Relaxed structures from a DFT study of H at the Σ3 (111)[1-10] symmetric tilt grain boundary in fcc Rh

They can include metastable forms and reference structures, such as a clean host or a free molecule. Learned potentials proposed many of the starting structures, and made any amorphous part.

A slab (HRh144, net moment 5.7 μB), relaxed in r2SCAN with the first 12 atoms held:
145
Lattice="8.0623 4.6548 0 -8.0623 4.6548 0 0 0 37.06" pbc="T T F"
Rh -0.671 1.163 19.633
Rh -4.702 3.491 19.633
Rh -2.015 3.491 19.633
Rh 0.672 3.491 19.633
Rh 3.36 3.491 19.633
Rh 6.047 3.491 19.633
Rh -6.046 5.818 19.633
Rh -3.359 5.818 19.633
Rh -0.671 5.818 19.633
Rh 2.016 5.818 19.633
Rh 4.704 5.818 19.633
Rh 0.672 8.146 19.633
H 0.667 0.386 5.539
Rh -0.705 1.179 6.483
Rh 2.038 1.178 6.483
Rh -4.695 3.482 6.508
Rh -2.02 3.494 6.512
Rh 0.667 3.505 6.508
Rh 3.354 3.494 6.511
Rh 6.028 3.482 6.507
Rh -3.361 5.815 6.511
Rh -0.681 5.816 6.511
Rh 2.014 5.816 6.512
Rh 4.695 5.815 6.511
Rh 0.667 8.112 6.483
Rh -2.016 1.939 8.664
Rh 0.67 1.939 8.655
Rh 3.356 1.939 8.664
Rh -6.049 4.268 8.655
Rh -3.361 4.266 8.664
Rh -0.672 4.268 8.663
Rh 2.013 4.268 8.664
Rh 4.702 4.266 8.663
Rh 7.39 4.268 8.654
Rh -2.019 6.596 8.663
Rh 0.67 6.596 8.664
Rh 3.359 6.596 8.663
Rh 0.67 0.388 10.838
Rh -3.365 2.717 10.846
Rh -0.674 2.714 10.838
Rh 2.014 2.714 10.838
Rh 4.704 2.717 10.846
Rh -4.706 5.043 10.838
Rh -2.018 5.043 10.841
Rh 0.67 5.039 10.846
Rh 3.357 5.043 10.841
Rh 6.045 5.043 10.838
Rh -0.673 7.37 10.838
Rh 2.012 7.37 10.838
Rh -0.674 1.163 13.045
Rh 2.013 1.163 13.046
Rh -4.705 3.491 13.045
Rh -2.017 3.491 13.045
Rh 0.67 3.491 13.045
Rh 3.356 3.491 13.045
Rh 6.045 3.491 13.045
Rh -3.362 5.817 13.045
Rh -0.674 5.819 13.045
Rh 2.014 5.819 13.045
Rh 4.702 5.817 13.045
Rh 0.67 8.146 13.045
Rh -2.017 1.939 15.242
Rh 0.671 1.939 15.241
Rh 3.358 1.939 15.242
Rh -6.048 4.267 15.241
Rh -3.361 4.267 15.243
Rh -0.673 4.267 15.243
Rh 2.014 4.266 15.243
Rh 4.702 4.267 15.243
Rh 7.389 4.267 15.241
Rh -2.017 6.594 15.243
Rh 0.671 6.594 15.242
Rh 3.358 6.594 15.243
Rh 0.671 0.388 17.433
Rh -3.36 2.715 17.432
Rh -0.672 2.715 17.431
Rh 2.015 2.715 17.431
Rh 4.702 2.715 17.432
Rh -4.704 5.042 17.431
Rh -2.016 5.043 17.432
Rh 0.671 5.043 17.432
Rh 3.359 5.043 17.432
Rh 6.046 5.042 17.431
Rh -0.672 7.37 17.431
Rh 2.015 7.37 17.431
Rh 0.672 0.388 21.835
Rh -3.359 2.715 21.835
Rh -0.671 2.715 21.835
Rh 2.016 2.715 21.835
Rh 4.704 2.715 21.835
Rh -4.702 5.043 21.835
Rh -2.015 5.043 21.835
Rh 0.672 5.043 21.835
Rh 3.36 5.043 21.835
Rh 6.047 5.043 21.835
Rh -0.671 7.37 21.835
Rh 2.016 7.37 21.835
Rh -2.016 1.939 24.023
Rh 0.672 1.939 24.024
Rh 3.359 1.939 24.024
Rh -6.047 4.267 24.024
Rh -3.359 4.267 24.023
Rh -0.672 4.267 24.024
Rh 2.015 4.267 24.023
Rh 4.703 4.266 24.024
Rh 7.39 4.267 24.024
Rh -2.016 6.594 24.024
Rh 0.672 6.594 24.023
Rh 3.359 6.594 24.024
Rh -0.673 1.163 26.23
Rh 2.014 1.163 26.23
Rh -4.704 3.49 26.23
Rh -2.017 3.49 26.23
Rh 0.67 3.49 26.23
Rh 3.358 3.49 26.23
Rh 6.045 3.49 26.23
Rh -3.361 5.818 26.23
Rh -0.673 5.817 26.23
Rh 2.014 5.817 26.23
Rh 4.701 5.818 26.23
Rh 0.67 8.145 26.23
Rh 0.671 0.388 28.408
Rh -3.36 2.715 28.409
Rh -0.672 2.715 28.409
Rh 2.015 2.715 28.408
Rh 4.703 2.715 28.409
Rh -4.704 5.042 28.408
Rh -2.016 5.042 28.409
Rh 0.671 5.042 28.409
Rh 3.359 5.042 28.408
Rh 6.046 5.042 28.409
Rh -0.672 7.37 28.409
Rh 2.015 7.37 28.409
Rh -2.018 1.938 30.561
Rh 0.669 1.938 30.561
Rh 3.357 1.938 30.561
Rh -6.05 4.265 30.561
Rh -3.362 4.265 30.561
Rh -0.675 4.265 30.561
Rh 2.013 4.265 30.561
Rh 4.7 4.265 30.561
Rh 7.388 4.265 30.561
Rh -2.018 6.593 30.561
Rh 0.669 6.593 30.561
Rh 3.357 6.593 30.561

A slab (HRh144, net moment 5.6 μB), relaxed in r2SCAN with the first 12 atoms held:
145
Lattice="8.0623 4.6548 0 -8.0623 4.6548 0 0 0 37.06" pbc="T T F"
Rh -0.671 1.163 19.633
Rh -4.702 3.491 19.633
Rh -2.015 3.491 19.633
Rh 0.672 3.491 19.633
Rh 3.36 3.491 19.633
Rh 6.047 3.491 19.633
Rh -6.046 5.818 19.633
Rh -3.359 5.818 19.633
Rh -0.671 5.818 19.633
Rh 2.016 5.818 19.633
Rh 4.704 5.818 19.633
Rh 0.672 8.146 19.633
Rh -0.678 1.155 6.511
Rh -4.71 3.483 6.511
Rh -2.022 3.483 6.511
Rh 0.665 3.483 6.511
Rh 3.353 3.483 6.511
Rh -6.053 5.81 6.511
Rh -3.366 5.81 6.511
Rh -0.678 5.81 6.511
Rh 2.009 5.81 6.511
Rh 4.697 5.81 6.511
Rh -2.022 8.138 6.511
Rh 0.665 8.138 6.511
Rh -2.019 1.933 8.664
Rh 0.668 1.933 8.664
Rh -6.05 4.26 8.664
Rh -3.363 4.26 8.664
Rh -0.676 4.26 8.664
Rh 2.012 4.26 8.664
Rh 4.699 4.26 8.664
Rh -4.707 6.588 8.664
Rh -2.019 6.588 8.664
Rh 0.668 6.588 8.664
Rh 3.356 6.588 8.664
Rh -0.676 8.915 8.664
Rh -3.363 2.709 10.842
Rh -0.676 2.709 10.842
Rh 2.012 2.709 10.842
Rh -7.395 5.036 10.842
Rh -4.707 5.036 10.842
Rh -2.02 5.036 10.842
Rh 0.668 5.036 10.842
Rh 3.355 5.036 10.842
Rh 6.043 5.036 10.842
Rh -3.363 7.364 10.842
Rh -0.676 7.364 10.842
Rh 2.012 7.364 10.842
Rh -0.676 1.158 13.047
Rh -4.707 3.486 13.047
Rh -2.019 3.486 13.047
Rh 0.668 3.486 13.047
Rh 3.356 3.486 13.047
Rh -6.051 5.813 13.047
Rh -3.363 5.813 13.047
Rh -0.676 5.813 13.047
Rh 2.012 5.813 13.047
Rh 4.699 5.813 13.047
Rh -2.019 8.14 13.047
Rh 0.668 8.14 13.047
Rh -2.018 1.936 15.244
Rh 0.669 1.936 15.244
Rh -6.049 4.263 15.244
Rh -3.362 4.263 15.244
Rh -0.674 4.263 15.244
Rh 2.013 4.263 15.244
Rh 4.701 4.263 15.244
Rh -4.705 6.59 15.244
Rh -2.018 6.59 15.244
Rh 0.669 6.59 15.244
Rh 3.357 6.59 15.244
Rh -0.674 8.918 15.244
Rh -3.36 2.713 17.432
Rh -0.673 2.713 17.432
Rh 2.014 2.713 17.432
Rh -7.392 5.04 17.432
Rh -4.704 5.04 17.432
Rh -2.017 5.04 17.432
Rh 0.671 5.041 17.432
Rh 3.358 5.04 17.432
Rh 6.046 5.04 17.432
Rh -3.361 7.368 17.432
Rh -0.673 7.368 17.432
Rh 2.014 7.368 17.432
Rh 0.672 0.388 21.836
Rh -3.359 2.715 21.834
Rh -0.672 2.715 21.835
Rh 2.015 2.715 21.835
Rh 4.703 2.715 21.834
Rh -4.703 5.042 21.835
Rh -2.016 5.042 21.835
Rh 0.672 5.042 21.834
Rh 3.359 5.042 21.835
Rh 6.047 5.042 21.835
Rh -0.672 7.37 21.835
Rh 2.016 7.37 21.835
Rh -2.016 1.938 24.023
Rh 0.671 1.938 24.023
Rh 3.357 1.938 24.023
Rh -6.049 4.267 24.023
Rh -3.36 4.265 24.023
Rh -0.672 4.267 24.023
Rh 2.014 4.267 24.023
Rh 4.701 4.265 24.023
Rh 7.39 4.266 24.023
Rh -2.018 6.593 24.023
Rh 0.671 6.595 24.023
Rh 3.359 6.593 24.023
Rh -0.675 1.162 26.232
Rh 2.013 1.162 26.232
Rh -4.707 3.49 26.229
Rh -2.02 3.49 26.226
Rh 0.669 3.488 26.229
Rh 3.357 3.49 26.226
Rh 6.045 3.49 26.228
Rh -3.361 5.817 26.226
Rh -0.675 5.815 26.226
Rh 2.013 5.815 26.226
Rh 4.699 5.817 26.226
Rh 0.669 8.144 26.232
Rh 0.669 0.386 28.415
Rh -3.361 2.714 28.404
Rh -0.673 2.712 28.406
Rh 2.012 2.712 28.406
Rh 4.7 2.713 28.404
Rh -4.708 5.041 28.406
Rh -2.018 5.041 28.406
Rh 0.669 5.042 28.404
Rh 3.357 5.041 28.406
Rh 6.046 5.041 28.406
Rh -0.674 7.37 28.406
Rh 2.012 7.37 28.406
Rh -2.034 1.943 30.554
Rh 3.367 1.944 30.554
Rh 0.666 1.966 30.595
Rh -6.027 4.249 30.595
Rh 7.36 4.249 30.594
Rh -3.364 4.266 30.558
Rh -0.679 4.263 30.557
Rh 2.013 4.263 30.558
Rh 4.698 4.266 30.558
Rh -2.019 6.59 30.558
Rh 0.666 6.577 30.554
Rh 3.352 6.59 30.557
H 0.671 0.388 31.534

A slab (HRh144, net moment 6.4 μB), relaxed in r2SCAN with the first 12 atoms held:
145
Lattice="8.0623 4.6548 0 -8.0623 4.6548 0 0 0 37.06" pbc="T T F"
Rh -0.671 1.163 19.633
Rh -4.702 3.491 19.633
Rh -2.015 3.491 19.633
Rh 0.672 3.491 19.633
Rh 3.36 3.491 19.633
Rh 6.047 3.491 19.633
Rh -6.046 5.818 19.633
Rh -3.359 5.818 19.633
Rh -0.671 5.818 19.633
Rh 2.016 5.818 19.633
Rh 4.704 5.818 19.633
Rh 0.672 8.146 19.633
Rh -0.754 1.202 6.455
Rh 2.084 1.203 6.455
Rh -4.702 3.481 6.5
Rh -2.025 3.497 6.507
Rh 0.665 3.496 6.5
Rh 3.356 3.497 6.507
Rh 6.03 3.481 6.5
Rh -3.355 5.811 6.507
Rh -0.687 5.806 6.507
Rh 2.017 5.806 6.507
Rh 4.685 5.811 6.507
Rh 0.665 8.054 6.455
H 0.665 0.384 7.118
Rh -2.025 1.94 8.664
Rh 0.668 1.946 8.671
Rh 3.361 1.94 8.664
Rh -6.042 4.259 8.671
Rh -3.365 4.265 8.66
Rh -0.675 4.262 8.661
Rh 2.012 4.262 8.66
Rh 4.702 4.265 8.661
Rh 7.379 4.26 8.671
Rh -2.017 6.593 8.661
Rh 0.668 6.585 8.664
Rh 3.354 6.593 8.661
Rh 0.668 0.385 10.844
Rh -3.364 2.713 10.84
Rh -0.676 2.713 10.839
Rh 2.013 2.713 10.84
Rh 4.7 2.713 10.84
Rh -4.706 5.04 10.84
Rh -2.02 5.04 10.84
Rh 0.668 5.039 10.84
Rh 3.355 5.04 10.84
Rh 6.042 5.04 10.839
Rh -0.676 7.367 10.839
Rh 2.012 7.366 10.839
Rh -0.675 1.161 13.046
Rh 2.012 1.161 13.046
Rh -4.706 3.488 13.046
Rh -2.018 3.488 13.044
Rh 0.668 3.489 13.046
Rh 3.354 3.488 13.044
Rh 6.043 3.488 13.046
Rh -3.364 5.815 13.044
Rh -0.676 5.817 13.044
Rh 2.013 5.817 13.044
Rh 4.7 5.815 13.044
Rh 0.668 8.143 13.046
Rh -2.018 1.938 15.242
Rh 0.67 1.938 15.243
Rh 3.357 1.938 15.242
Rh -6.049 4.265 15.243
Rh -3.362 4.265 15.242
Rh -0.674 4.265 15.242
Rh 2.013 4.265 15.242
Rh 4.701 4.265 15.242
Rh 7.388 4.265 15.243
Rh -2.018 6.592 15.242
Rh 0.67 6.592 15.242
Rh 3.357 6.592 15.242
Rh 0.671 0.387 17.431
Rh -3.36 2.714 17.431
Rh -0.673 2.714 17.431
Rh 2.015 2.714 17.432
Rh 4.702 2.714 17.431
Rh -4.704 5.042 17.431
Rh -2.017 5.042 17.431
Rh 0.671 5.041 17.431
Rh 3.358 5.042 17.431
Rh 6.046 5.042 17.431
Rh -0.673 7.369 17.431
Rh 2.015 7.369 17.432
Rh 0.672 0.388 21.835
Rh -3.359 2.715 21.835
Rh -0.672 2.715 21.835
Rh 2.016 2.715 21.835
Rh 4.703 2.715 21.835
Rh -4.703 5.042 21.835
Rh -2.015 5.042 21.835
Rh 0.672 5.042 21.835
Rh 3.359 5.042 21.835
Rh 6.047 5.042 21.835
Rh -0.672 7.37 21.835
Rh 2.016 7.37 21.835
Rh -2.016 1.939 24.024
Rh 0.671 1.939 24.024
Rh 3.359 1.938 24.024
Rh -6.047 4.266 24.024
Rh -3.36 4.266 24.024
Rh -0.672 4.266 24.024
Rh 2.015 4.266 24.024
Rh 4.702 4.266 24.024
Rh 7.39 4.266 24.024
Rh -2.016 6.593 24.024
Rh 0.671 6.593 24.024
Rh 3.359 6.593 24.024
Rh -0.674 1.162 26.23
Rh 2.014 1.162 26.23
Rh -4.705 3.489 26.23
Rh -2.018 3.489 26.23
Rh 0.67 3.489 26.23
Rh 3.357 3.489 26.23
Rh 6.045 3.489 26.23
Rh -3.361 5.817 26.23
Rh -0.674 5.817 26.23
Rh 2.014 5.817 26.23
Rh 4.701 5.817 26.23
Rh 0.67 8.144 26.23
Rh 0.671 0.387 28.409
Rh -3.36 2.714 28.409
Rh -0.673 2.714 28.409
Rh 2.014 2.714 28.409
Rh 4.702 2.714 28.409
Rh -4.704 5.041 28.409
Rh -2.017 5.041 28.409
Rh 0.671 5.041 28.409
Rh 3.358 5.041 28.409
Rh 6.046 5.041 28.409
Rh -0.673 7.369 28.409
Rh 2.015 7.369 28.409
Rh -2.019 1.937 30.562
Rh 0.668 1.937 30.562
Rh 3.356 1.937 30.562
Rh -6.05 4.264 30.562
Rh -3.363 4.264 30.562
Rh -0.675 4.264 30.562
Rh 2.012 4.264 30.562
Rh 4.7 4.264 30.562
Rh 7.387 4.264 30.562
Rh -2.019 6.592 30.562
Rh 0.668 6.592 30.562
Rh 3.356 6.592 30.562
